Relaxed structures: amorphous SiO2/HfO2 with an oxide layer of 75% La and 25% Ge

Each slab has the added oxide between SiO2 below and HfO2 above. Learned potentials melted, quenched and relaxed it. DFT then relaxed only its middle, for up to 12 steps.

A slab (Ge2Hf24La6O109Si24), relaxed in r2SCAN:
165
Lattice="10.5 0 0 0 10.5 0 0 0 30" pbc="T T F"
O 4.485 0.013 5.072
O 4.401 7.62 5.135
O 4.502 2.638 5.618
O 2.312 8.982 5.712
Si 3.951 9.093 5.671
O 3.802 5.15 5.814
Si 5.057 1.201 6.069
O 6.688 1.162 6.234
O 2.048 3.235 6.446
Si 4.222 6.594 6.415
Si 3.596 3.694 6.463
O 0.42 6.954 6.849
Si 1.615 8.083 6.921
O 8.996 0.065 7.121
O 10.227 4.294 7.072
O 4.698 9.013 7.135
O 5.656 6.439 7.158
O 8.428 6.353 7.347
O 2.917 7.122 7.33
Si 0.862 3.185 7.546
Si 7.608 0.792 7.55
O 4.47 0.941 7.586
Si 9.959 5.845 7.588
O 0.477 1.61 7.729
O 0.916 9.347 7.722
Si 10.395 0.1 7.983
O 4.059 3.789 8.01
Si 6.963 6.134 8.05
O 6.933 4.547 8.34
Si 5.059 10.08 8.282
O 8.03 2.126 8.421
O 6.671 10.283 8.449
O 1.39 3.783 8.973
Si 7.138 3.232 9.199
O 10.389 5.814 9.205
Si 4.296 3.117 9.429
O 6.7 6.95 9.405
O 5.765 2.462 9.483
O 10.105 10.423 9.575
O 4.28 10.001 9.71
O 3.288 1.938 9.856
O 8.826 8.149 10.001
Si 0.716 4.723 10.1
O 4.298 4.32 10.518
O 7.677 3.821 10.608
Si 7.364 7.759 10.645
Si 9.881 9.184 10.587
Si 3.747 0.652 10.738
O 0.76 8.438 10.996
O 10.227 3.965 11.133
O 6.575 9.067 11.131
O 1.892 5.135 11.173
O 8.839 1.689 11.401
O 2.407 0.218 11.552
Si 8.832 3.286 11.59
Si 3.277 4.454 11.762
O 4.829 1.068 11.891
O 7.515 6.872 11.989
O 9.302 9.743 12.023
O 2.879 7.775 12.354
O 3.119 3.064 12.542
Si 1.3 8.101 12.483
Si 9.309 0.751 12.629
O 3.98 5.508 12.786
Si 1.704 0.432 12.981
O 0.327 1.271 12.956
O 8.538 3.654 13.11
La 6.546 5.349 13.345
O 0.47 7.062 13.339
La 6.744 9.281 13.309
Ge 4.326 1.83 13.444
Si 3.713 6.981 13.489
O 1.295 9.442 13.481
O 5.18 7.572 13.752
O 8.312 0.73 13.876
O 2.662 1.153 14.091
La 0.269 4.944 14.199
O 5.227 3.116 14.296
O 5.132 0.436 14.364
O 8.373 5.509 14.695
O 2.916 6.802 14.887
La 8.087 2.57 15.437
O 10.389 3.04 15.433
O 2.459 3.84 15.414
O 8.385 8.157 15.377
O 5.429 5.582 15.556
Hf 1.58 2.03 15.853
La 1.005 8.524 15.905
O 0.664 0.292 16.061
Hf 4.378 3.941 16.125
O 3.366 8.959 16.15
Ge 8.589 6.427 16.19
O 10.382 6.252 16.299
Hf 4.73 10.45 16.319
Hf 4.348 7.141 16.484
O 5.859 8.6 16.512
O 6.724 0.584 16.676
O 3.638 1.761 16.736
Hf 7.732 9.274 16.976
O 8.144 4.843 17.094
O 8.995 1.43 17.279
O 6.114 3.278 17.288
O 3.55 5.387 17.281
O 9.749 9.223 17.683
O 8.083 7.296 17.762
O 1.379 2.175 17.904
Si 7.001 4.407 18.16
La 1.364 4.813 18.248
O 1.907 10.014 18.23
Hf 0.019 0.528 18.297
O 1.239 7.262 18.287
O 4.557 0.004 18.37
O 4.082 7.716 18.644
Hf 7.448 1.568 18.679
O 6.058 5.551 18.782
Hf 2.961 1.134 18.925
Hf 9.705 7.486 18.994
O 7.308 9.848 18.956
O 7.706 3.478 19.278
Hf 2.34 8.471 19.453
O 10.124 5.677 19.683
O 9.171 1.202 19.772
O 5.972 1.427 20.03
O 3.249 4.967 19.954
Hf 5.591 9.804 19.99
Hf 4.744 6.306 20.052
O 0.28 8.797 20.116
O 0.838 3.484 20.222
O 1.198 0.821 20.28
O 3.574 2.272 20.474
O 3.419 10.054 20.613
O 5.913 8.003 20.803
O 8.696 7.407 20.885
O 2.978 7.407 21.112
Hf 10.316 2.082 21.259
Hf 2.468 3.798 21.438
Hf 9.942 5.558 21.716
Hf 5.138 2.046 21.813
O 5.716 5.753 21.796
Hf 9.78 8.994 21.891
O 5.96 10.472 21.915
O 1.415 5.343 22.06
Hf 2.319 0.252 22.295
O 9.508 3.676 22.341
O 9.467 0.508 22.438
Hf 7.181 7.295 22.376
O 1.566 2.18 22.467
O 6.988 2.383 22.633
O 4.2 3.804 22.569
O 1.033 9.307 22.598
O 10.447 7.217 22.846
Hf 2.038 7.375 22.85
O 8.123 8.974 22.994
O 4.035 0.994 23.119
O 8.244 5.717 23.082
Hf 5.074 9.559 23.532
Hf 7.757 0.632 23.553
Hf 4.842 5.517 23.592
O 3.155 9.108 23.55
O 5.64 7.587 23.702
Hf 7.881 3.759 23.767
O 3.088 6.248 24.094
O 6.227 4.518 24.566
O 8.479 2.104 24.672
O 6.314 10.44 24.723

A slab (Ge2Hf24La6O109Si24), relaxed in r2SCAN:
165
Lattice="10.5 0 0 0 10.5 0 0 0 30" pbc="T T F"
O 0.985 2.749 5.491
O 1.237 5.369 5.617
O 4.037 5.784 5.689
O 2.299 7.861 5.842
O 2.121 0.061 5.865
O 10.129 0.573 5.865
O 9.185 4.072 6.073
Si 1.067 1.28 6.2
Si 0.334 4.105 6.188
O 6.572 4.59 6.176
Si 2.515 6.272 6.165
O 6.233 7.219 6.236
O 8.583 8.67 6.17
O 7.373 2.01 6.253
Si 5.492 5.781 6.502
Si 7.741 3.559 6.704
Si 1.964 9.177 6.74
O 6.373 9.893 6.709
Si 9.562 9.841 6.778
Si 7.108 8.425 6.869
Si 7.122 0.737 7.268
O 0.416 9.106 7.29
O 8.574 0.166 7.795
O 1.441 1.63 7.769
O 0.587 4.054 7.788
O 2.531 6.176 7.783
O 5.068 5.57 8.063
O 2.905 9.26 8.066
O 3.155 3.699 8.333
O 7.752 3.458 8.36
O 7.347 8.009 8.428
O 6.284 1.317 8.524
Si 1.657 3.068 8.505
Si 3.575 5.255 8.617
Si 6.819 2.583 9.43
Si 2.888 9.852 9.579
O 3.356 0.901 9.665
Si 7.637 8.026 10.017
O 1.432 2.918 10.076
O 5.333 2.852 10.089
O 3.438 5.755 10.127
O 1.3 9.617 10.081
O 9.22 8.572 10.175
O 3.961 9.046 10.507
O 7.956 2.515 10.564
O 7.407 6.542 10.638
Si 0.258 8.518 10.603
Si 4.245 1.793 10.75
O 6.644 9.095 10.707
Si 5.248 9.568 11.398
O 5.167 0.674 11.514
O 10.361 3.956 11.527
O 0.78 7.374 11.472
O 5.353 4.947 11.622
O 3.214 2.522 11.749
Si 8.898 3.253 11.692
Si 1.509 3.352 11.671
Si 3.807 5.454 11.663
Si 6.835 5.617 11.893
O 7.914 4.469 12.222
O 2.4 4.735 12.203
O 9.189 1.926 12.592
O 3.879 6.711 12.712
O 5.194 8.952 12.891
O 1.137 2.606 13.142
O 6.525 6.668 13.078
Si 5.16 7.442 13.508
O 0.545 0.135 13.652
Si 10.38 1.615 13.657
La 1.414 6.896 13.735
O 9.797 7.9 14.24
O 2.325 8.737 14.467
La 3.203 2.931 14.624
O 5.549 3.486 14.613
Si 1.593 10.121 14.906
O 2.82 0.685 15.025
O 9.74 1.913 15.088
O 5.037 7.464 15.082
O 8.059 5.777 15.418
O 6.6 0.751 15.464
O 0.365 5.765 15.581
Ge 9.394 6.884 15.559
O 3.166 5.003 15.682
Ge 6.027 2.334 15.824
La 4.907 9.716 16.123
O 0.687 9.956 16.218
La 9.339 3.897 16.341
La 8.934 10.269 16.356
La 5.932 5.593 16.504
O 4.406 2.216 16.627
O 7.105 3.224 16.887
O 0.964 3.303 16.93
O 7.021 8.822 16.911
O 9.436 7.73 17.098
Hf 1.871 5.142 17.187
O 2.37 6.988 17.921
O 7.647 5.821 18.224
O 8.656 1.011 18.325
O 0.093 5.574 18.262
O 4.513 9.625 18.316
O 5.458 7.029 18.453
Hf 7.618 7.846 18.545
O 2.264 1.409 18.605
O 5.779 1.425 18.639
Hf 4.012 2.53 18.631
O 9.259 3.422 18.663
O 2.593 4.019 18.732
Hf 0.435 7.573 18.711
O 5.417 4.043 18.836
Hf 0.766 2.834 19.009
Hf 7.318 2.764 19.006
O 9.432 8.922 19.119
Hf 3.701 7.942 19.201
O 1.767 8.947 19.369
O 7.131 9.413 19.869
Hf 5.54 0.035 20.112
Hf 8.928 0.087 20.076
Hf 9.379 5.113 20.116
Hf 5.936 5.625 20.085
Hf 2.29 0.146 20.185
O 0.348 1.097 20.347
O 7.485 4.187 20.422
O 3.945 1.542 20.509
O 0.077 6.831 20.486
O 7.473 6.849 20.536
O 7.397 1.42 20.6
O 0.36 3.911 20.57
O 4.136 6.601 20.58
O 3.921 9.396 20.677
O 2.157 0.284 22.231
O 5.666 0.287 22.228
O 9.167 0.287 22.224
O 2.155 5.536 22.232
O 5.664 5.541 22.228
O 9.162 5.54 22.235
O 2.16 2.808 22.43
O 5.663 2.812 22.421
O 9.161 2.814 22.422
O 2.17 8.061 22.427
O 5.669 8.064 22.419
O 9.172 8.062 22.427
Hf 0.409 1.694 22.713
Hf 3.913 1.696 22.716
Hf 7.414 1.696 22.709
Hf 0.419 6.944 22.721
Hf 3.919 6.947 22.714
Hf 7.419 6.947 22.715
Hf 2.161 4.279 23.816
Hf 5.664 4.281 23.81
Hf 9.161 4.28 23.816
Hf 2.17 9.53 23.816
Hf 5.672 9.529 23.811
Hf 9.172 9.532 23.811
O 0.413 0.318 24.185
O 3.915 0.321 24.184
O 7.423 0.321 24.179
O 0.407 3.127 24.242
O 3.915 3.131 24.241
O 7.411 3.13 24.238
O 0.413 5.569 24.192
O 3.911 5.571 24.182
O 7.41 5.572 24.188
O 0.423 8.377 24.248
O 3.925 8.379 24.242
O 7.418 8.38 24.24

A slab (Ge2Hf24La6O109Si24), relaxed in r2SCAN:
165
Lattice="10.5 0 0 0 10.5 0 0 0 29" pbc="T T F"
O 5.09 1.649 5.269
O 2.459 2.173 5.284
O 3.092 10.142 5.251
O 7.808 2.2 5.534
O 2.63 7.328 5.558
Si 3.602 1.123 5.754
O 10.441 2.784 5.848
O 6.095 4.151 5.795
O 2.141 4.635 5.942
O 9.418 0.23 6.012
Si 6.279 2.517 5.985
O 0.182 6.115 6.004
Si 3.26 8.761 6.101
Si 1.507 3.139 6.181
Si 9.194 1.832 6.31
Si 1.749 6.162 6.334
O 4.846 8.746 6.325
O 8.343 5.433 6.441
O 9.32 8.074 6.568
O 6.265 6.781 6.741
Si 6.777 5.261 6.785
Si 9.443 6.507 6.94
O 7.219 9.412 6.864
Si 8.832 9.543 6.965
Si 6.088 8.315 7.231
O 3.617 1.126 7.385
O 6.202 2.205 7.584
O 2.619 8.9 7.579
O 1.699 2.822 7.776
O 8.988 1.961 7.935
O 1.749 6.509 7.942
O 6.53 4.688 8.285
Si 3.077 2.262 8.412
O 4.138 3.494 8.512
O 9.324 9.931 8.463
O 9.465 6.393 8.571
Si 5.746 3.326 8.662
Si 2.61 7.685 8.654
O 5.972 8.357 8.864
O 3.969 6.852 8.967
Si 9.174 0.908 9.159
O 0.243 4.192 9.765
O 2.979 1.661 9.916
Si 9.748 5.485 9.856
Si 5.183 7.398 9.892
O 1.962 8.252 9.997
O 7.947 1.121 10.151
O 10.438 1.065 10.154
O 5.996 2.816 10.171
O 6.011 6.07 10.273
O 8.368 5.061 10.569
Si 6.762 1.696 11.076
Si 1.031 4.668 11.148
O 0.189 6.168 11.054
O 2.594 4.728 11.264
Si 7.27 6.015 11.266
O 4.773 7.963 11.328
Si 2.946 1.174 11.448
Si 2.027 8.87 11.489
O 3.108 10.073 11.52
O 6.005 0.434 11.631
Si 0.16 0.677 11.714
O 7.851 7.428 11.739
O 0.514 9.552 11.756
O 1.501 1.48 12.117
O 7.292 2.683 12.348
O 0.345 3.889 12.415
O 3.952 1.869 12.509
O 6.621 5.265 12.562
O 2.17 7.762 12.621
La 3.847 6.094 12.656
O 9.527 0.976 12.799
La 6.38 9.107 12.968
La 9.905 7.598 13.114
Si 6.676 3.855 13.322
O 5.115 3.707 13.798
Si 3.996 2.531 13.964
Ge 1.069 3.964 14.022
O 1.607 5.633 14.039
O 5.23 7.219 14.122
O 8.327 8.742 14.236
Hf 8.77 2.109 14.267
O 6.937 1.062 14.352
O 2.591 3.138 14.442
O 7.716 3.862 14.54
O 0.584 8.719 14.871
O 10.376 3.19 14.968
O 4.373 1.56 15.249
O 5.599 9.465 15.448
O 10.047 6.463 15.548
Hf 1.489 7.079 15.527
Ge 5.875 0.641 15.62
O 3.395 6.134 16.045
Hf 4.811 7.644 15.961
O 2.983 8.662 15.959
O 8.896 1.263 16.053
La 9.326 9.321 16.218
La 8.366 5.68 16.935
O 6.357 6.995 17.169
O 6.346 0.909 17.291
O 1.297 0.174 17.496
La 3.098 2.109 17.483
O 4.468 4.03 17.515
O 1.799 4.069 17.629
O 1.453 7.191 17.605
O 7.309 3.661 17.681
Hf 2.578 9.081 17.847
Hf 8.203 1.859 17.863
Hf 3.192 5.565 18.01
O 9.227 7.788 18.069
O 4.042 7.642 18.246
O 3.996 10.376 18.25
O 9.026 0.049 18.514
O 9.913 2.423 18.674
O 9.819 5.328 18.801
Hf 5.768 3.856 19.093
Hf 0.304 0.511 19.19
Hf 0.633 3.896 19.223
Hf 0.156 7.141 19.183
Hf 5.838 7.178 19.183
Hf 5.619 0.441 19.256
O 4.567 2.183 19.317
O 4.561 5.527 19.494
O 1.321 9.059 19.593
O 6.495 9.081 19.641
O 7.068 1.95 19.666
O 1.689 2.059 19.669
O 1.763 5.648 19.706
O 7.043 5.611 19.658
O 0.471 0.334 21.323
O 5.721 0.329 21.334
O 0.467 3.829 21.323
O 5.716 3.824 21.337
O 0.469 7.331 21.325
O 5.718 7.32 21.336
O 3 0.328 21.518
O 8.249 0.327 21.528
O 2.996 3.833 21.521
O 8.243 3.824 21.536
O 2.998 7.331 21.52
O 8.246 7.326 21.531
Hf 1.883 2.08 21.802
Hf 7.132 2.074 21.823
Hf 1.882 5.581 21.804
Hf 7.132 5.575 21.823
Hf 1.883 9.081 21.805
Hf 7.135 9.076 21.818
Hf 4.466 0.327 22.915
Hf 9.724 0.327 22.913
Hf 4.465 3.828 22.917
Hf 9.724 3.825 22.915
Hf 4.465 7.327 22.917
Hf 9.722 7.327 22.915
O 0.519 2.08 23.28
O 3.32 2.079 23.331
O 5.762 2.074 23.295
O 8.577 2.074 23.348
O 0.518 5.578 23.281
O 3.319 5.581 23.336
O 5.763 5.572 23.295
O 8.578 5.578 23.345
O 0.517 9.082 23.279
O 3.319 9.079 23.339
O 5.761 9.076 23.286
O 8.576 9.078 23.345

A slab (Ge2Hf24La6O109Si24), relaxed in r2SCAN:
165
Lattice="10.5 0 0 0 10.5 0 0 0 29" pbc="T T F"
O 4.387 8.602 5.189
O 2.157 7.042 5.329
O 7.006 9.18 5.354
O 1.742 9.541 5.407
O 4.971 0.527 5.599
O 9.665 8.575 5.616
Si 2.89 8.423 5.764
Si 5.517 9.542 5.905
O 5.868 2.868 6.043
O 10.315 5.756 6.008
O 10.125 0.453 6.136
O 2.182 4.626 6.068
O 7.888 6.806 6.112
O 8.047 4.34 6.213
Si 8.16 8.385 6.188
Si 0.329 9.527 6.226
Si 1.388 6 6.306
O 3.144 2.26 6.352
Si 4.702 1.822 6.51
O 0.4 2.81 6.527
Si 8.85 5.644 6.677
Si 1.938 3.24 6.831
Si 7.188 3.207 6.935
Si 9.874 1.693 7.108
O 8.286 2.009 7.091
O 3.113 8.473 7.381
O 5.635 9.435 7.519
O 1.496 6.551 7.838
O 8.072 8.752 7.782
O 0.643 9.047 7.764
O 4.987 1.571 8.103
O 8.966 5.626 8.301
Si 1.843 8.073 8.305
O 1.97 3.516 8.416
O 6.578 3.609 8.405
O 10.328 1.296 8.593
Si 6.776 9.222 8.646
Si 5.432 2.772 9.13
O 4.316 3.888 9.406
O 6.925 0.004 9.56
O 6.411 7.943 9.619
Si 2.829 3.417 9.776
O 9.571 3.661 9.839
Si 9.031 5.217 9.856
O 1.898 8.116 9.867
Si 9.92 2.083 9.991
O 2.972 1.855 10.241
O 7.55 5.592 10.45
O 5.944 2.194 10.548
O 8.573 1.52 10.703
Si 7.023 1.011 10.797
O 10.075 6.045 10.792
Si 6.799 6.996 10.882
O 2.327 4.256 11.035
O 10.196 9.559 11.027
O 0.57 1.737 11.1
Si 1.128 8.881 11.076
Si 2.089 1.145 11.398
O 2.224 10.053 11.36
O 7.823 7.833 11.815
O 5.567 6.659 11.863
O 1.083 7.731 12.211
O 6.843 0.514 12.293
Si 0.132 6.432 12.273
Si 2.452 4.833 12.552
O 3.246 6.215 12.594
La 9.309 0.238 12.802
O 2.571 1.475 12.893
O 0.922 5.189 12.934
Si 4.664 6.716 13.239
O 9.525 6.721 13.403
Si 8.167 7.603 13.384
O 10.116 2.573 13.649
O 3.006 3.774 13.66
La 5.332 1.755 13.824
O 7.325 2.987 14.046
O 4.552 8.116 14.037
O 8.3 9.063 14.024
O 4.954 5.478 14.293
O 7.17 6.763 14.318
O 0.497 0.246 14.515
Hf 1.478 2.209 14.477
Ge 8.902 2.967 14.853
Hf 6.735 4.875 15.219
O 0.959 8.27 15.224
O 8.847 4.637 15.384
La 2.992 9.284 15.405
O 5.24 3.344 15.594
O 1.479 3.895 15.639
O 5.555 0.601 15.697
Hf 3.416 4.46 15.7
O 2.665 1.355 15.82
Ge 0.011 9.642 15.86
O 9.067 1.687 16.021
La 6.747 8.563 16.088
La 0.157 6.158 16.262
O 2.829 6.261 16.267
O 9.061 9.047 16.55
O 6.435 5.839 16.795
O 0.99 10.325 17.195
Hf 5.604 1.985 17.31
O 7.259 3.189 17.444
O 3.599 3.333 17.461
O 3.825 8.728 17.51
Hf 2.128 1.587 17.934
O 0.339 2.58 17.91
O 0.896 7.703 17.872
O 7.005 0.623 18.126
Hf 8.792 1.873 18.066
O 7.269 7.953 18.091
O 9.627 5.305 18.234
Hf 2.85 6.982 18.218
O 4.159 0.959 18.328
O 1.928 5.289 18.807
La 7.274 5.271 18.882
O 4.509 5.977 18.881
O 9.385 0.183 18.99
Hf 0.448 9.284 19.107
Hf 0.328 4.105 19.27
Hf 3.817 4.194 19.336
Hf 7.616 9.454 19.286
Hf 3.888 9.75 19.336
O 1.983 0.22 19.392
O 5.541 3.241 19.569
O 9.061 3.082 19.739
O 2.167 2.931 19.751
O 2.391 8.268 19.793
O 9.247 8.306 19.84
O 5.645 8.911 19.826
O 0.403 4.324 21.421
O 3.903 4.325 21.422
O 7.405 4.322 21.421
O 0.411 9.576 21.417
O 3.91 9.57 21.417
O 7.405 9.574 21.42
O 0.404 1.799 21.615
O 3.906 1.797 21.608
O 7.402 1.796 21.613
O 0.401 7.048 21.616
O 3.904 7.046 21.618
O 7.408 7.044 21.61
Hf 2.155 2.914 21.901
Hf 5.653 2.916 21.903
Hf 9.152 2.914 21.903
Hf 2.154 8.162 21.9
Hf 5.657 8.162 21.902
Hf 9.154 8.164 21.901
Hf 0.406 0.327 23.001
Hf 3.907 0.326 22.999
Hf 7.403 0.329 23.003
Hf 0.399 5.576 23.006
Hf 3.901 5.576 23.008
Hf 7.404 5.578 23.005
O 2.158 1.472 23.424
O 5.652 1.477 23.431
O 9.152 1.477 23.43
O 2.152 4.28 23.377
O 5.651 4.284 23.378
O 9.152 4.284 23.376
O 2.148 6.723 23.43
O 5.657 6.725 23.429
O 9.15 6.729 23.436
O 2.159 9.531 23.372
O 5.658 9.534 23.374
O 9.158 9.537 23.369

A slab (Ge2Hf24La6O109Si24), relaxed in r2SCAN:
165
Lattice="10.5 0 0 0 10.5 0 0 0 29" pbc="T T F"
O 2.104 0.169 5.319
O 1.002 2.716 5.256
O 2.278 7.878 5.277
O 9.487 4.816 5.373
O 1.642 5.239 5.385
O 3.65 2.209 5.521
O 10.461 9.365 5.58
Si 0.465 4.179 5.798
Si 2.14 1.703 5.87
Si 1.547 9.244 5.859
O 7.857 9.764 5.926
O 6.905 5.936 6.021
O 4.192 6.049 5.963
Si 2.596 6.413 5.982
O 9.032 7.354 5.964
O 5.622 3.816 6.12
Si 8.516 5.862 6.234
O 6.033 1.217 6.293
Si 9.152 8.893 6.392
Si 4.952 2.414 6.468
Si 5.515 5.344 6.636
Si 6.982 0.121 6.995
O 0.287 3.91 7.388
O 2.01 1.713 7.507
O 2.138 6.531 7.537
O 1.738 9.137 7.463
O 8.753 5.523 7.798
O 6.092 9.52 7.825
O 8.085 0.843 7.978
O 4.447 2.524 8.019
O 9.304 9.105 8.027
O 5.449 5.414 8.271
O 3.814 0.083 8.386
Si 2.284 7.912 8.36
Si 3.244 1.565 8.549
Si 9.769 4.477 8.488
O 3.886 8.082 8.608
Si 4.805 9.402 8.796
O 8.85 3.239 8.969
Si 8.458 1.717 9.32
Si 9.827 9.712 9.438
O 7.047 7.243 9.49
O 9.843 0.832 9.637
O 0.332 4.934 9.588
Si 5.869 6.111 9.733
O 1.749 7.237 9.778
O 2.665 2.023 9.953
O 9.684 7.073 10.06
O 0.81 9.445 10.073
Si 0.571 6.321 10.354
O 5.177 9.456 10.366
Si 8.244 7.603 10.534
O 8.601 9.209 10.475
O 6.546 4.929 10.629
O 7.639 1.585 10.67
O 4.825 6.891 10.793
Si 2.183 2.132 11.496
Si 4.549 8.4 11.45
O 0.795 3.05 11.645
Si 1.483 9.504 11.613
O 8.936 4.39 11.68
O 2.954 8.755 11.663
O 1.731 0.604 11.904
Si 7.508 5.165 11.937
O 0.725 5.786 11.893
O 7.888 6.802 11.921
La 9.167 0.576 12.21
Si 10.487 4.353 12.216
O 3.402 2.644 12.36
O 0.309 9.087 12.612
O 5.331 8.717 12.84
O 7.984 9.417 13.193
O 6.753 4.741 13.287
La 5.302 2.46 13.587
O 10.287 4.218 13.834
O 8.066 1.973 13.87
Si 6.525 9.21 13.894
O 0.207 1.454 14.09
Ge 9.583 2.721 14.429
O 6.195 0.184 14.572
O 6.861 8 14.906
La 9.512 8.255 14.863
O 1.482 8.438 15.084
O 3.581 2.208 15.15
La 2.009 0.661 15.393
La 6.633 5.808 15.488
O 6.225 2.912 15.739
O 4.056 6.638 15.825
Ge 3.001 8.023 15.775
O 3.841 9.579 15.842
Hf 7.363 1.26 15.985
O 9.055 2.794 16.06
O 8.863 6.285 16.067
O 8.855 10.242 16.094
La 4.287 2.928 17.263
O 5.792 0.706 17.482
O 2.97 0.956 17.602
O 5.681 5.11 17.6
O 2.8 8.076 17.623
O 0.344 1.125 17.694
O 2.994 4.808 17.726
O 0.299 4.686 17.779
O 0.116 8.184 17.758
O 8.186 8.193 17.826
O 5.399 8.13 17.882
Hf 4.184 9.823 17.943
Hf 9.723 2.967 17.983
O 8.193 1.48 18.077
Hf 4.106 6.432 18.079
Hf 9.358 6.389 18.066
Hf 9.361 9.892 18.098
O 8.298 4.333 18.321
Hf 6.674 1.018 19.339
Hf 1.669 1.119 19.289
Hf 1.679 4.661 19.293
Hf 6.676 4.8 19.346
Hf 1.474 8.145 19.316
Hf 6.81 8.172 19.312
O 2.658 2.866 19.41
O 7.905 6.45 19.534
O 2.733 9.81 19.47
O 5.809 2.899 19.609
O 2.699 6.478 19.597
O 7.939 9.925 19.58
O 0.108 2.851 19.796
O 0.16 6.43 19.758
O 5.371 6.396 19.808
O 0.181 9.915 19.76
O 5.378 9.959 19.753
O 1.328 1.163 21.448
O 6.575 1.159 21.436
O 6.578 4.666 21.438
O 1.328 8.156 21.447
O 6.577 8.157 21.442
O 1.331 4.66 21.454
O 4.048 1.151 21.636
O 9.304 1.161 21.637
O 4.054 4.654 21.645
O 9.305 4.658 21.642
O 4.052 8.152 21.642
O 9.303 8.159 21.636
Hf 5.165 2.903 21.919
Hf 10.422 2.909 21.936
Hf 5.171 6.404 21.93
Hf 10.422 6.409 21.933
Hf 5.166 9.904 21.925
Hf 10.42 9.908 21.927
Hf 2.584 1.151 23.032
Hf 7.831 1.158 23.021
Hf 2.587 4.651 23.038
Hf 7.832 4.658 23.024
Hf 2.584 8.15 23.033
Hf 7.835 8.158 23.024
O 1.292 2.903 23.411
O 6.54 2.91 23.387
O 1.292 6.41 23.41
O 6.542 6.409 23.403
O 1.292 9.908 23.399
O 6.54 9.914 23.394
O 3.736 2.898 23.455
O 8.98 2.907 23.457
O 3.736 6.4 23.46
O 8.981 6.41 23.451
O 3.735 9.9 23.458
O 8.981 9.908 23.45

A slab (Ge2Hf24La6O109Si24), relaxed in r2SCAN:
165
Lattice="10.5 0 0 0 10.5 0 0 0 29" pbc="T T F"
O 3.56 4.599 5.02
O 1.228 3.155 5.223
O 5.62 2.829 5.346
O 6.222 5.467 5.274
O 1.014 5.761 5.373
O 0.452 0.403 5.617
O 6.392 0.08 5.731
Si 5.069 4.354 5.666
Si 2.032 4.522 5.672
O 8.871 6.285 5.688
O 6.923 8.059 5.795
O 0.21 8.219 5.878
Si 7.275 6.494 6.029
Si 0.953 1.858 6.184
Si 10.4 6.647 6.174
Si 6.131 1.59 6.298
Si 7.186 9.444 6.61
Si 10.399 9.663 6.55
O 8.786 9.761 6.721
O 2.431 1.623 6.793
O 7.603 1.926 6.857
O 10.278 2.245 7.238
O 4.848 4.446 7.273
O 2.263 4.556 7.284
O 5.017 1.381 7.452
O 8.531 4.134 7.613
O 7.056 6.276 7.621
Si 8.781 2.547 7.745
O 0.083 6.417 7.784
Si 3.51 1.493 7.986
O 0.661 9.747 7.996
O 6.623 9.384 8.145
Si 3.548 4.322 8.242
Si 7.683 5.137 8.552
O 3.064 0.186 8.795
O 3.448 2.837 8.89
O 2.345 8.072 9.066
Si 1.858 9.631 9.098
O 8.751 2.208 9.307
O 3.525 5.564 9.268
Si 10.248 6.507 9.36
O 8.995 5.533 9.486
Si 6.825 9.529 9.713
O 6.773 4.685 9.84
Si 2.627 6.729 9.975
O 8.233 10.297 9.966
O 1.097 5.969 10.142
O 9.691 7.772 10.213
O 5.585 10.378 10.276
O 7.039 8.09 10.409
O 1.263 10.051 10.539
Si 8.449 1.269 10.593
Si 8.37 7.68 11.239
O 9.856 1.206 11.43
O 7.121 1.648 11.406
Si 7.439 4.733 11.395
O 3.177 7.144 11.384
Si 5.733 0.779 11.643
La 0.397 3.595 11.609
O 8.681 3.754 11.583
Si 0.725 0.354 11.828
O 4.489 1.764 11.84
O 8.004 6.224 11.848
O 1.654 1.592 12.28
O 2.599 4.128 12.461
O 6.247 4.443 12.483
O 8.703 8.666 12.47
O 5.949 10.284 12.864
O 0.467 9.816 13.026
Hf 3.341 2.459 13.291
La 2.321 6.279 13.27
O 0.053 7.12 13.486
Si 9.951 8.638 13.539
O 0.173 4.024 13.867
Si 6.157 4.112 14.069
O 5.206 2.819 14.377
O 3.184 0.787 14.501
O 7.595 4.067 14.816
O 5.314 5.291 14.871
La 5.338 10.309 14.937
O 9.428 8.913 15.03
O 4.696 7.974 15.087
O 1.787 8.734 15.147
Si 0.708 3.181 15.178
O 2.345 3.272 15.191
La 9.265 5.891 15.174
O 0.404 1.577 15.298
O 2.834 6.012 15.421
Ge 5.775 6.764 15.726
O 7.415 7.14 15.672
Hf 1.802 0.154 15.79
O 7.356 0.345 15.91
O 10.312 3.996 16.318
Hf 2.954 7.732 16.331
La 7.485 2.567 16.705
O 3.562 9.743 16.696
Hf 8.803 9.801 16.764
La 3.706 4.357 16.977
O 0.386 9.729 17.193
O 5.011 6.611 17.372
O 9.5 6.272 17.702
O 2.083 6.657 17.804
O 9.036 1.014 17.858
O 5.306 1.288 17.854
O 2.099 0.943 18.037
O 1.77 3.744 17.991
O 5.953 3.778 18.054
O 8.15 8.675 18.227
Hf 10.475 4.58 18.343
O 8.702 3.605 18.515
Hf 4.134 10.331 18.522
Ge 0.953 10.049 18.832
O 5.344 8.914 19.092
O 2.497 9.16 19.188
Hf 9.033 7.339 19.335
Hf 5.504 7.051 19.402
Hf 5.464 2.497 19.504
Hf 9.121 2.001 19.591
Hf 2.096 2.459 19.552
O 3.753 3.549 19.555
Hf 1.889 7.274 19.639
O 0.164 8.581 19.592
O 0.265 3.285 19.924
O 0.378 0.766 20.008
O 0.265 6.043 19.994
O 7.302 6.394 19.994
O 3.813 1.051 20.1
O 7.231 1.454 20.052
O 3.747 6.409 20.055
O 2.022 2.19 21.723
O 5.525 2.193 21.72
O 9.016 2.196 21.724
O 2.038 7.439 21.716
O 5.532 7.443 21.716
O 9.024 7.444 21.723
O 2.031 4.912 21.916
O 5.531 4.914 21.919
O 9.031 4.918 21.926
O 2.027 10.164 21.912
O 5.531 10.167 21.911
O 9.029 10.166 21.915
Hf 0.278 0.78 22.206
Hf 3.779 0.781 22.201
Hf 7.279 0.785 22.203
Hf 0.283 6.027 22.206
Hf 3.782 6.03 22.203
Hf 7.279 6.033 22.208
Hf 2.029 3.444 23.308
Hf 5.527 3.444 23.308
Hf 9.026 3.445 23.313
Hf 2.033 8.692 23.301
Hf 5.532 8.695 23.301
Hf 9.03 8.697 23.306
O 0.273 2.148 23.679
O 3.778 2.15 23.675
O 7.272 2.152 23.681
O 0.282 4.59 23.738
O 3.777 4.593 23.734
O 7.277 4.595 23.738
O 0.288 7.398 23.673
O 3.786 7.401 23.674
O 7.276 7.403 23.68
O 0.281 9.839 23.732
O 3.78 9.843 23.726
O 7.282 9.846 23.729
